Relaxed structures from a DFT study of N on S's site in free-standing monolayer MoS2 (2H) under 2% biaxial tension

They can include metastable forms and reference structures, such as a clean host or a free molecule. Learned potentials proposed many of the starting structures, and made any amorphous part.

A slab (Mo36NS71, charge +2, net moment 1 μB), relaxed in r2SCAN+rVV10:
108
Lattice="19.4144 0 0 -9.7072 16.8134 0 0 0 19" pbc="T T F"
S 0 1.868 7.836
S 3.239 1.863 8.059
S 6.475 1.866 8.086
S 9.708 1.872 8.094
S 12.941 1.866 8.087
S 16.176 1.863 8.059
S -1.615 4.676 8.058
S 1.616 4.675 8.059
S 4.851 4.668 8.081
S 8.089 4.671 8.095
S 11.327 4.671 8.095
S 14.565 4.668 8.081
S -3.235 7.476 8.086
S 0.001 7.489 8.072
S 3.237 7.476 8.086
S 6.473 7.471 8.095
S 9.708 7.472 8.099
S 12.943 7.471 8.095
S -4.857 10.272 8.094
S -1.619 10.278 8.09
S 1.621 10.278 8.09
S 4.858 10.273 8.094
S 8.092 10.275 8.095
S 11.324 10.275 8.095
S -6.468 13.075 8.086
S -3.233 13.073 8.09
S 0.001 13.077 8.092
S 3.235 13.073 8.09
S 6.469 13.075 8.087
S 9.708 13.081 8.081
S -8.083 15.879 8.059
S -4.839 15.871 8.072
S -1.613 15.879 8.09
S 1.615 15.879 8.09
S 4.84 15.871 8.073
S 8.085 15.879 8.059
Mo 0.001 0.097 9.543
Mo -1.534 2.754 9.542
Mo 1.535 2.754 9.543
Mo 9.708 0.003 9.625
Mo 4.841 2.795 9.605
Mo 8.087 2.803 9.626
Mo 11.329 2.803 9.626
Mo 14.575 2.795 9.606
Mo -3.222 5.597 9.605
Mo 0.001 5.609 9.593
Mo 3.224 5.596 9.605
Mo 6.465 5.6 9.625
Mo 9.708 5.604 9.631
Mo 12.95 5.6 9.625
Mo -4.852 8.403 9.626
Mo -1.615 8.406 9.618
Mo 1.617 8.406 9.618
Mo 4.853 8.403 9.626
Mo 8.09 8.407 9.631
Mo 11.326 8.407 9.631
Mo -6.473 11.211 9.626
Mo -3.238 11.207 9.625
Mo 0.001 11.208 9.624
Mo 3.24 11.207 9.626
Mo 6.475 11.211 9.627
Mo 9.708 11.217 9.625
Mo -8.089 14.026 9.605
Mo -4.852 14.013 9.617
Mo -1.618 14.011 9.624
Mo 1.619 14.011 9.625
Mo 4.854 14.013 9.619
Mo 8.09 14.026 9.606
Mo -6.467 16.811 9.593
Mo -3.236 16.812 9.617
Mo 3.238 16.812 9.618
Mo 6.468 16.811 9.594
N 0.001 1.868 10.454
S 3.183 1.862 11.109
S 6.457 1.864 11.15
S 16.234 1.862 11.11
S -1.584 4.627 11.109
S 1.586 4.626 11.109
S 4.833 4.658 11.147
S 14.583 4.658 11.147
S 0.001 7.466 11.147
S -6.475 13.092 11.15
S 9.708 13.101 11.147
S -8.11 15.929 11.109
S -4.859 15.882 11.146
S 4.86 15.882 11.147
S 8.112 15.929 11.109
S 9.708 1.87 11.16
S 12.959 1.865 11.151
S 8.083 4.668 11.161
S 11.332 4.668 11.161
S -3.224 7.461 11.15
S 3.226 7.461 11.15
S 6.467 7.467 11.161
S 9.708 7.472 11.164
S 12.949 7.468 11.161
S -4.855 10.274 11.159
S -1.617 10.271 11.156
S 1.619 10.271 11.156
S 4.856 10.273 11.16
S 8.092 10.281 11.161
S 11.324 10.282 11.161
S -3.238 13.078 11.156
S 0 13.077 11.157
S 3.239 13.078 11.157
S 6.477 13.091 11.151
S -1.62 15.881 11.156
S 1.621 15.881 11.156

A slab (Mo36NS71, charge +1), relaxed in r2SCAN+rVV10:
108
Lattice="19.4144 0 0 -9.7072 16.8134 0 0 0 19" pbc="T T F"
S 0.001 1.868 7.836
S 3.239 1.865 8.061
S 6.477 1.866 8.086
S 9.708 1.87 8.089
S 12.939 1.866 8.086
S 16.178 1.865 8.06
S -1.615 4.674 8.06
S 1.617 4.673 8.06
S 4.855 4.671 8.081
S 8.091 4.672 8.09
S 11.325 4.672 8.09
S 14.561 4.671 8.081
S -3.235 7.478 8.086
S 0.001 7.49 8.072
S 3.237 7.478 8.086
S 6.474 7.473 8.09
S 9.708 7.473 8.094
S 12.942 7.473 8.09
S -4.854 10.274 8.089
S -1.618 10.281 8.084
S 1.619 10.281 8.084
S 4.856 10.274 8.089
S 8.091 10.274 8.09
S 11.325 10.274 8.09
S -6.466 13.074 8.086
S -3.23 13.074 8.084
S 0.001 13.077 8.085
S 3.232 13.074 8.084
S 6.468 13.074 8.086
S 9.708 13.077 8.081
S -8.085 15.879 8.061
S -4.838 15.871 8.072
S -1.612 15.877 8.084
S 1.613 15.877 8.084
S 4.84 15.871 8.072
S 8.087 15.879 8.061
Mo 0.001 0.102 9.542
Mo -1.529 2.752 9.542
Mo 1.531 2.752 9.542
Mo 9.708 0 9.623
Mo 4.843 2.795 9.605
Mo 8.089 2.802 9.624
Mo 11.327 2.802 9.624
Mo 14.574 2.795 9.605
Mo -3.223 5.598 9.605
Mo 0.001 5.61 9.594
Mo 3.225 5.598 9.605
Mo 6.467 5.601 9.623
Mo 9.708 5.604 9.628
Mo 12.949 5.601 9.623
Mo -4.852 8.406 9.624
Mo -1.615 8.41 9.616
Mo 1.617 8.41 9.616
Mo 4.854 8.406 9.624
Mo 8.09 8.407 9.628
Mo 11.326 8.407 9.628
Mo -6.471 11.21 9.624
Mo -3.235 11.209 9.623
Mo 0.001 11.211 9.622
Mo 3.236 11.209 9.623
Mo 6.473 11.21 9.624
Mo 9.708 11.215 9.623
Mo -8.088 14.025 9.605
Mo -4.849 14.012 9.617
Mo -1.616 14.01 9.622
Mo 1.617 14.01 9.622
Mo 4.851 14.012 9.616
Mo 8.09 14.025 9.605
Mo -6.467 16.811 9.594
Mo -3.234 16.81 9.617
Mo 3.235 16.81 9.616
Mo 6.468 16.811 9.594
N 0 1.869 10.467
S 3.182 1.865 11.108
S 6.461 1.865 11.149
S 12.956 1.865 11.148
S 16.235 1.865 11.108
S -1.586 4.625 11.108
S 1.588 4.625 11.108
S 4.838 4.661 11.145
S 14.578 4.661 11.145
S -3.226 7.464 11.148
S 0.001 7.469 11.145
S 3.228 7.464 11.148
S -6.473 13.089 11.149
S 6.475 13.089 11.148
S 9.708 13.096 11.146
S -8.113 15.929 11.109
S -4.856 15.881 11.146
S 4.858 15.881 11.146
S 8.115 15.929 11.108
S 9.708 1.868 11.161
S 8.086 4.669 11.162
S 11.33 4.669 11.162
S 6.469 7.47 11.162
S 9.708 7.473 11.164
S 12.948 7.47 11.162
S -4.852 10.275 11.161
S -1.616 10.275 11.157
S 1.618 10.275 11.157
S 4.854 10.275 11.16
S 8.091 10.28 11.162
S 11.325 10.28 11.162
S -3.234 13.078 11.158
S 0.001 13.077 11.159
S 3.236 13.078 11.158
S -1.617 15.879 11.158
S 1.619 15.879 11.158

A slab (Mo36NS71, net moment 1 μB), relaxed in r2SCAN+rVV10:
108
Lattice="19.4144 0 0 -9.7072 16.8134 0 0 0 19" pbc="T T F"
S 0.003 1.867 7.847
S 3.234 1.868 8.054
S 6.471 1.867 8.077
S 9.708 1.869 8.079
S 12.946 1.867 8.074
S 16.184 1.867 8.05
S -1.614 4.668 8.051
S 1.616 4.667 8.054
S 4.852 4.669 8.073
S 8.089 4.67 8.081
S 11.327 4.67 8.079
S 14.564 4.669 8.071
S -3.234 7.471 8.075
S 0 7.48 8.065
S 3.235 7.471 8.076
S 6.471 7.472 8.08
S 9.708 7.472 8.082
S 12.944 7.472 8.08
S -4.854 10.274 8.08
S -1.619 10.276 8.076
S 1.619 10.276 8.076
S 4.855 10.273 8.079
S 8.09 10.275 8.08
S 11.326 10.276 8.081
S -6.471 13.079 8.078
S -3.235 13.075 8.077
S 0 13.077 8.076
S 3.235 13.075 8.075
S 6.472 13.078 8.075
S 9.708 13.08 8.072
S -8.09 15.883 8.055
S -4.846 15.876 8.067
S -1.616 15.879 8.077
S 1.616 15.879 8.075
S 4.848 15.875 8.063
S 8.093 15.883 8.053
Mo 0.001 0.104 9.541
Mo -1.528 2.751 9.536
Mo 1.53 2.751 9.541
Mo 3.234 0.003 9.591
Mo 6.469 -0.001 9.61
Mo 9.708 0 9.613
Mo 12.947 -0.001 9.607
Mo 16.183 0.002 9.588
Mo 4.841 2.8 9.602
Mo 8.088 2.801 9.615
Mo 11.33 2.801 9.614
Mo 14.577 2.799 9.598
Mo -3.225 5.593 9.599
Mo 0 5.601 9.589
Mo 3.227 5.593 9.601
Mo 6.467 5.601 9.614
Mo 9.708 5.603 9.617
Mo 12.949 5.601 9.613
Mo -4.85 8.404 9.614
Mo -1.615 8.404 9.609
Mo 1.616 8.404 9.609
Mo 4.852 8.404 9.615
Mo 8.089 8.407 9.617
Mo 11.326 8.407 9.617
Mo -6.472 11.212 9.615
Mo -3.236 11.208 9.614
Mo 0 11.208 9.612
Mo 3.236 11.208 9.613
Mo 6.473 11.212 9.614
Mo 9.707 11.215 9.614
Mo -8.094 14.025 9.601
Mo -4.854 14.014 9.611
Mo -1.617 14.011 9.613
Mo 1.618 14.011 9.612
Mo 4.855 14.014 9.608
Mo 8.094 14.025 9.6
N 0.002 1.869 10.504
S 3.177 1.869 11.113
S 6.458 1.867 11.145
S 12.961 1.866 11.142
S 16.242 1.868 11.11
S -1.586 4.616 11.111
S 1.587 4.618 11.112
S 4.839 4.661 11.142
S 14.578 4.661 11.14
S -3.226 7.458 11.143
S 0 7.461 11.139
S 3.227 7.46 11.144
S -1.617 10.272 11.148
S 1.617 10.272 11.147
S -6.477 13.091 11.144
S -3.237 13.078 11.149
S 0.001 13.077 11.148
S 3.238 13.079 11.147
S 6.478 13.091 11.143
S 9.707 13.096 11.142
S -8.119 15.933 11.112
S -4.863 15.886 11.141
S -1.619 15.879 11.148
S 1.622 15.879 11.147
S 4.865 15.885 11.137
S 8.12 15.932 11.111
S 9.71 1.867 11.15
S 8.086 4.668 11.152
S 11.331 4.668 11.15
S 6.468 7.47 11.152
S 9.708 7.472 11.153
S 12.948 7.469 11.151
S -4.853 10.274 11.151
S 4.854 10.275 11.15
S 8.09 10.28 11.151
S 11.325 10.28 11.151

A slab (Mo36NS71, charge +1), relaxed in HSE06:
108
Lattice="19.28 0 0 -9.64 16.697 0 0 0 19" pbc="T T F"
S 0 1.855 7.849
S 3.219 1.849 8.067
S 16.062 1.849 8.066
S 6.433 1.853 8.088
S 9.64 1.857 8.09
S 12.848 1.853 8.088
S -1.604 4.645 8.066
S 1.604 4.645 8.067
S 4.819 4.637 8.083
S 8.034 4.64 8.092
S 11.246 4.64 8.092
S 14.461 4.637 8.083
S -3.214 7.427 8.088
S 0 7.442 8.074
S 3.214 7.427 8.088
S 6.429 7.42 8.092
S 9.64 7.421 8.094
S 12.852 7.42 8.092
S -4.822 10.202 8.09
S -1.608 10.21 8.086
S 1.608 10.21 8.085
S 4.822 10.203 8.09
S 8.035 10.202 8.092
S 11.246 10.202 8.092
S -6.422 12.982 8.088
S -3.208 12.982 8.086
S 0 12.986 8.086
S 3.208 12.982 8.085
S 6.422 12.982 8.088
S 9.64 12.988 8.083
S -8.025 15.768 8.067
S -4.802 15.759 8.074
S -1.6 15.767 8.086
S 1.601 15.767 8.085
S 4.802 15.759 8.074
S 8.026 15.768 8.067
Mo 0 0.096 9.543
Mo -1.523 2.735 9.542
Mo 1.524 2.735 9.543
Mo 9.64 0 9.617
Mo 4.81 2.775 9.601
Mo 8.033 2.783 9.618
Mo 11.248 2.783 9.618
Mo 14.471 2.775 9.601
Mo -3.201 5.56 9.601
Mo 0 5.577 9.591
Mo 3.202 5.561 9.601
Mo 6.421 5.562 9.617
Mo 9.64 5.566 9.622
Mo 12.859 5.562 9.617
Mo -4.82 8.348 9.618
Mo 4.82 8.348 9.618
Mo 8.034 8.348 9.622
Mo 11.247 8.348 9.622
Mo -1.605 8.353 9.611
Mo 1.605 8.353 9.611
Mo -6.427 11.131 9.618
Mo -3.214 11.131 9.617
Mo 0 11.133 9.616
Mo 3.214 11.131 9.617
Mo 6.427 11.131 9.618
Mo 9.64 11.138 9.617
Mo -8.031 13.927 9.601
Mo -4.815 13.913 9.611
Mo -1.605 13.913 9.616
Mo 1.605 13.913 9.616
Mo 4.815 13.913 9.611
Mo 8.031 13.927 9.601
Mo -6.417 16.691 9.591
Mo -3.21 16.693 9.611
Mo 3.21 16.693 9.611
Mo 6.417 16.691 9.591
N 0 1.855 10.442
S 3.168 1.847 11.097
S 16.113 1.847 11.097
S 6.418 1.851 11.136
S 9.64 1.855 11.147
S 12.863 1.851 11.136
S -1.577 4.601 11.097
S 1.577 4.602 11.097
S 4.804 4.629 11.134
S 8.029 4.637 11.148
S 11.251 4.637 11.148
S 14.476 4.629 11.134
S -3.205 7.415 11.136
S 0 7.423 11.134
S 3.206 7.415 11.136
S 6.424 7.418 11.148
S 12.857 7.418 11.148
S -4.82 10.203 11.147
S -1.606 10.205 11.144
S 1.606 10.205 11.144
S 4.82 10.203 11.147
S 8.035 10.208 11.148
S 11.246 10.208 11.148
S -6.428 12.996 11.136
S -3.212 12.986 11.144
S 0 12.986 11.145
S 3.212 12.986 11.144
S 6.428 12.996 11.136
S 9.64 13.005 11.134
S -8.05 15.813 11.097
S -4.817 15.768 11.134
S -1.605 15.768 11.144
S 1.606 15.768 11.144
S 4.818 15.768 11.134
S 8.05 15.813 11.097
S 9.64 7.421 11.151

A slab (Mo36NS71, net moment 1 μB), relaxed in HSE06:
108
Lattice="19.28 0 0 -9.64 16.697 0 0 0 19" pbc="T T F"
S 0 1.855 7.857
S 3.213 1.854 8.05
S 16.067 1.854 8.049
S -1.605 4.639 8.049
S 1.606 4.639 8.049
S -8.032 15.77 8.049
S 8.032 15.77 8.049
S 6.427 1.855 8.078
S 9.64 1.857 8.085
S 12.854 1.855 8.078
S 4.82 4.638 8.073
S 8.033 4.638 8.086
S 11.247 4.638 8.086
S 14.461 4.638 8.073
S -3.213 7.421 8.078
S 0 7.431 8.066
S 3.214 7.421 8.078
S 6.427 7.421 8.086
S 9.64 7.421 8.088
S 12.853 7.421 8.086
S -4.821 10.203 8.085
S -1.607 10.206 8.081
S 1.608 10.206 8.081
S 4.822 10.203 8.085
S 8.034 10.204 8.086
S 11.247 10.204 8.086
S -6.427 12.986 8.078
S -3.211 12.984 8.081
S 0 12.986 8.082
S 3.212 12.984 8.081
S 6.427 12.986 8.078
S 9.64 12.987 8.073
S -4.811 15.764 8.066
S -1.604 15.769 8.081
S 1.604 15.769 8.081
S 4.811 15.764 8.066
Mo 0 0.094 9.528
Mo -1.525 2.736 9.528
Mo 1.525 2.736 9.529
Mo 3.211 0.001 9.579
Mo 6.424 -0.001 9.604
Mo 9.64 0.001 9.61
Mo 12.857 -0.001 9.603
Mo 16.069 0.001 9.579
Mo 4.806 2.78 9.593
Mo 8.03 2.782 9.611
Mo 11.251 2.782 9.611
Mo 14.475 2.781 9.592
Mo -3.204 5.554 9.592
Mo 0 5.563 9.579
Mo 3.204 5.554 9.593
Mo 6.421 5.562 9.61
Mo 9.64 5.565 9.615
Mo 12.859 5.562 9.61
Mo -4.817 8.345 9.611
Mo -1.604 8.346 9.603
Mo 1.605 8.346 9.603
Mo 4.818 8.346 9.611
Mo 8.033 8.349 9.615
Mo 11.248 8.349 9.615
Mo -6.428 11.135 9.611
Mo -3.214 11.131 9.61
Mo 0 11.131 9.609
Mo 3.214 11.131 9.61
Mo 6.428 11.135 9.611
Mo 9.64 11.138 9.61
Mo -8.038 13.928 9.593
Mo -4.821 13.917 9.604
Mo -1.607 13.914 9.609
Mo 1.607 13.914 9.609
Mo 4.821 13.917 9.603
Mo 8.039 13.928 9.592
N 0 1.855 10.48
S 3.154 1.853 11.094
S 6.41 1.854 11.13
S 9.64 1.855 11.139
S 12.871 1.854 11.13
S 16.126 1.853 11.094
S -1.575 4.588 11.094
S 1.575 4.588 11.094
S 4.803 4.628 11.128
S 8.028 4.636 11.14
S 11.252 4.636 11.14
S 14.478 4.628 11.128
S -3.204 7.406 11.13
S 0 7.408 11.124
S 3.204 7.406 11.13
S 6.422 7.417 11.14
S 9.64 7.421 11.143
S 12.858 7.417 11.14
S -4.82 10.203 11.139
S -1.606 10.2 11.136
S 1.606 10.2 11.136
S 4.82 10.204 11.139
S 8.034 10.209 11.14
S 11.246 10.209 11.14
S -6.434 13.002 11.13
S -3.216 12.989 11.136
S 0 12.986 11.137
S 3.217 12.989 11.136
S 6.435 13.002 11.13
S 9.64 13.007 11.128
S -8.061 15.822 11.094
S -4.831 15.776 11.124
S -1.61 15.771 11.136
S 1.611 15.771 11.136
S 4.832 15.776 11.124
S 8.061 15.822 11.094

A slab (Mo36NS71, charge -1), relaxed in r2SCAN+rVV10:
108
Lattice="19.4144 0 0 -9.7072 16.8134 0 0 0 19" pbc="T T F"
S -0.001 1.868 7.838
S 3.225 1.875 8.046
S 16.189 1.874 8.048
S -1.617 4.658 8.047
S 1.618 4.658 8.047
S -8.101 15.886 8.046
S 8.1 15.885 8.048
S 6.468 1.869 8.078
S 9.709 1.867 8.089
S 12.948 1.868 8.081
S 4.856 4.672 8.071
S 8.091 4.668 8.089
S 11.326 4.668 8.09
S 14.56 4.671 8.073
S -3.233 7.468 8.079
S 0.001 7.472 8.069
S 3.235 7.469 8.079
S 6.471 7.474 8.09
S 9.708 7.472 8.093
S 12.945 7.473 8.09
S -4.853 10.274 8.088
S -1.617 10.274 8.085
S 1.619 10.274 8.086
S 4.854 10.275 8.09
S 8.088 10.275 8.09
S 11.327 10.275 8.089
S -6.474 13.08 8.077
S -3.235 13.077 8.085
S 0.001 13.077 8.087
S 3.237 13.077 8.087
S 6.475 13.081 8.08
S 9.707 13.075 8.072
S -4.854 15.88 8.067
S -1.617 15.879 8.085
S 1.62 15.879 8.087
S 4.855 15.88 8.07
Mo 0 0.123 9.533
Mo -1.512 2.742 9.532
Mo 1.512 2.741 9.532
Mo 3.221 0.008 9.585
Mo 6.463 0.001 9.613
Mo 9.708 -0.001 9.622
Mo 12.953 0.001 9.616
Mo 16.194 0.009 9.588
Mo 4.838 2.806 9.6
Mo 8.084 2.798 9.622
Mo 11.332 2.799 9.623
Mo 14.578 2.806 9.603
Mo 0.001 5.587 9.586
Mo 3.232 5.588 9.6
Mo 6.467 5.601 9.62
Mo 9.708 5.602 9.627
Mo 12.949 5.601 9.621
Mo 16.184 5.588 9.602
Mo -4.847 8.403 9.622
Mo -1.614 8.398 9.614
Mo 1.615 8.398 9.614
Mo 4.848 8.403 9.622
Mo 8.088 8.407 9.627
Mo 11.328 8.407 9.627
Mo -6.471 11.216 9.621
Mo -3.235 11.209 9.621
Mo 0.001 11.207 9.622
Mo 3.236 11.209 9.623
Mo 6.472 11.216 9.623
Mo 9.708 11.215 9.62
Mo -4.859 14.018 9.612
Mo -1.619 14.012 9.621
Mo 1.62 14.012 9.623
Mo 4.86 14.018 9.616
Mo 8.102 14.023 9.602
Mo 11.314 14.023 9.6
N 0 1.869 10.55
S 3.16 1.875 11.113
S 6.447 1.868 11.148
S 16.256 1.875 11.116
S -1.585 4.601 11.114
S 1.587 4.6 11.114
S 4.836 4.659 11.144
S 14.58 4.66 11.146
S 0.001 7.444 11.14
S -3.223 7.451 11.149
S 3.224 7.45 11.149
S -6.484 13.098 11.148
S 9.709 13.098 11.145
S -8.133 15.942 11.113
S -4.878 15.893 11.139
S 4.879 15.893 11.142
S 8.135 15.942 11.115
S 9.707 1.866 11.158
S 12.968 1.869 11.151
S 8.083 4.666 11.158
S 11.332 4.666 11.159
S 6.465 7.469 11.159
S 9.708 7.472 11.162
S 12.951 7.469 11.159
S -4.852 10.276 11.157
S -1.616 10.267 11.154
S 1.617 10.266 11.155
S 4.853 10.275 11.158
S 8.09 10.282 11.159
S 11.327 10.282 11.158
S -3.242 13.082 11.153
S 0 13.077 11.157
S 3.243 13.082 11.155
S 6.486 13.098 11.15
S -1.626 15.882 11.153
S 1.626 15.882 11.155

A slab (Mo36NS71, charge -1), relaxed in HSE06:
108
Lattice="19.28 0 0 -9.64 16.697 0 0 0 19" pbc="T T F"
S 0 1.855 7.851
S 3.201 1.862 8.052
S 6.422 1.856 8.083
S 9.641 1.855 8.093
S 12.859 1.856 8.084
S 16.078 1.86 8.052
S -1.605 4.625 8.052
S 1.606 4.624 8.053
S 4.823 4.639 8.076
S 8.034 4.636 8.093
S 11.247 4.636 8.094
S 14.458 4.639 8.077
S -3.211 7.415 8.083
S 0 7.42 8.073
S 3.212 7.416 8.083
S 6.426 7.422 8.093
S 9.64 7.42 8.097
S 12.855 7.421 8.093
S -4.82 10.203 8.092
S -1.607 10.202 8.089
S 1.607 10.203 8.089
S 4.82 10.204 8.092
S 8.032 10.204 8.093
S 11.248 10.204 8.093
S -6.43 12.99 8.083
S -3.214 12.987 8.089
S 0 12.986 8.091
S 3.214 12.987 8.09
S 6.43 12.99 8.083
S 9.64 12.983 8.076
S -8.044 15.777 8.053
S -4.821 15.77 8.073
S -1.607 15.77 8.09
S 1.608 15.77 8.09
S 4.821 15.769 8.073
S 8.045 15.776 8.053
Mo 0 0.12 9.532
Mo -1.504 2.723 9.53
Mo 1.502 2.722 9.532
Mo 3.2 0.008 9.583
Mo 6.417 0.002 9.61
Mo 9.64 0 9.618
Mo 12.863 0.001 9.61
Mo 16.081 0.008 9.584
Mo 4.805 2.789 9.597
Mo 8.028 2.78 9.618
Mo 11.253 2.78 9.618
Mo 14.477 2.788 9.598
Mo 0 5.549 9.583
Mo 3.211 5.549 9.597
Mo 16.071 5.548 9.597
Mo 6.423 5.563 9.616
Mo 9.641 5.563 9.622
Mo 12.859 5.562 9.616
Mo -4.814 8.344 9.617
Mo -1.603 8.339 9.61
Mo 1.604 8.339 9.609
Mo 4.815 8.345 9.617
Mo 8.032 8.349 9.622
Mo 11.249 8.349 9.622
Mo -6.427 11.137 9.617
Mo -3.213 11.131 9.617
Mo 0 11.129 9.617
Mo 3.214 11.131 9.618
Mo 6.427 11.137 9.618
Mo 9.64 11.136 9.616
Mo -4.826 13.921 9.609
Mo -1.608 13.915 9.617
Mo 1.608 13.915 9.617
Mo 4.826 13.921 9.61
Mo 8.046 13.925 9.597
Mo 11.234 13.925 9.597
N 0.001 1.855 10.543
S 3.139 1.863 11.103
S 6.402 1.856 11.136
S 9.64 1.854 11.145
S 12.879 1.856 11.137
S 16.143 1.862 11.103
S -1.575 4.569 11.103
S 1.576 4.569 11.103
S 4.804 4.628 11.132
S 8.028 4.634 11.146
S 11.253 4.634 11.146
S 14.478 4.628 11.133
S -3.202 7.398 11.136
S 0 7.393 11.128
S 3.202 7.399 11.136
S 6.42 7.418 11.146
S 9.64 7.421 11.149
S 12.86 7.417 11.146
S -4.819 10.204 11.144
S -1.606 10.195 11.141
S 1.606 10.195 11.141
S 4.819 10.204 11.145
S 8.033 10.21 11.146
S 11.248 10.211 11.146
S -6.44 13.007 11.136
S -3.22 12.991 11.141
S 0 12.986 11.144
S 3.22 12.991 11.141
S 6.44 13.007 11.137
S 9.64 13.006 11.133
S -8.077 15.83 11.103
S -4.844 15.783 11.128
S -1.614 15.772 11.141
S 1.614 15.772 11.142
S 4.844 15.783 11.129
S 8.078 15.831 11.103

A slab (Mo36NS71, charge -2, net moment 1 μB), relaxed in r2SCAN+rVV10:
108
Lattice="19.4144 0 0 -9.7072 16.8134 0 0 0 19" pbc="T T F"
S 0.001 1.869 7.84
S -1.618 4.659 8.049
S 3.224 1.875 8.051
S 6.467 1.868 8.083
S 9.709 1.868 8.093
S 12.949 1.869 8.082
S 16.191 1.873 8.05
S 1.619 4.657 8.051
S 4.856 4.671 8.077
S 8.089 4.668 8.094
S 11.326 4.667 8.094
S 14.561 4.671 8.076
S -3.233 7.467 8.083
S 0.001 7.472 8.072
S 3.234 7.468 8.083
S 6.47 7.472 8.094
S 9.709 7.473 8.097
S 12.944 7.473 8.093
S -4.853 10.275 8.093
S -1.618 10.275 8.089
S 1.619 10.273 8.09
S 4.855 10.276 8.093
S 8.088 10.276 8.094
S 11.327 10.275 8.094
S -6.475 13.081 8.083
S -3.236 13.077 8.09
S 0.002 13.078 8.091
S 3.237 13.078 8.089
S 6.476 13.08 8.082
S 9.708 13.076 8.077
S -8.1 15.884 8.051
S -4.854 15.881 8.073
S -1.619 15.88 8.09
S 1.62 15.879 8.089
S 4.857 15.881 8.073
S 8.102 15.886 8.051
Mo 0.001 0.124 9.534
Mo -1.51 2.741 9.533
Mo 1.512 2.741 9.533
Mo 3.219 0.008 9.588
Mo 6.462 0.003 9.616
Mo 9.709 0 9.624
Mo 12.954 0.003 9.615
Mo 16.197 0.01 9.588
Mo 4.837 2.805 9.604
Mo 8.084 2.798 9.624
Mo 11.333 2.798 9.624
Mo 14.578 2.804 9.603
Mo 0 5.586 9.587
Mo 3.231 5.587 9.603
Mo 6.466 5.601 9.622
Mo 9.708 5.602 9.628
Mo 12.95 5.601 9.621
Mo 16.186 5.587 9.602
Mo -4.847 8.402 9.624
Mo -1.613 8.397 9.615
Mo 1.616 8.396 9.616
Mo 4.848 8.403 9.624
Mo 8.088 8.408 9.628
Mo 11.328 8.408 9.628
Mo -6.472 11.216 9.624
Mo -3.235 11.209 9.624
Mo 0.001 11.207 9.623
Mo 3.237 11.209 9.623
Mo 6.473 11.217 9.624
Mo 9.708 11.215 9.622
Mo -4.859 14.019 9.616
Mo -1.619 14.012 9.623
Mo 1.621 14.012 9.623
Mo 4.862 14.018 9.616
Mo 8.101 14.023 9.604
Mo 11.314 14.024 9.603
N 0 1.869 10.551
S 3.158 1.876 11.114
S 6.447 1.868 11.149
S 12.968 1.869 11.149
S 16.258 1.875 11.114
S -1.586 4.6 11.113
S 1.586 4.599 11.114
S 4.836 4.66 11.145
S 14.581 4.66 11.144
S -3.223 7.449 11.148
S 0.001 7.444 11.139
S 3.224 7.451 11.148
S -6.485 13.099 11.149
S 6.486 13.097 11.149
S 9.709 13.099 11.144
S -8.135 15.941 11.114
S -4.878 15.894 11.14
S 4.881 15.895 11.139
S 8.136 15.942 11.114
S 9.709 1.867 11.156
S 8.083 4.666 11.157
S 11.333 4.665 11.157
S 6.465 7.468 11.157
S 9.709 7.473 11.16
S 12.95 7.469 11.158
S -4.851 10.275 11.156
S -1.617 10.267 11.153
S 1.618 10.265 11.153
S 4.854 10.276 11.156
S 8.089 10.283 11.157
S 11.326 10.281 11.158
S -3.242 13.081 11.153
S 0.002 13.078 11.155
S 3.243 13.083 11.153
S -1.626 15.883 11.153
S 1.627 15.882 11.153
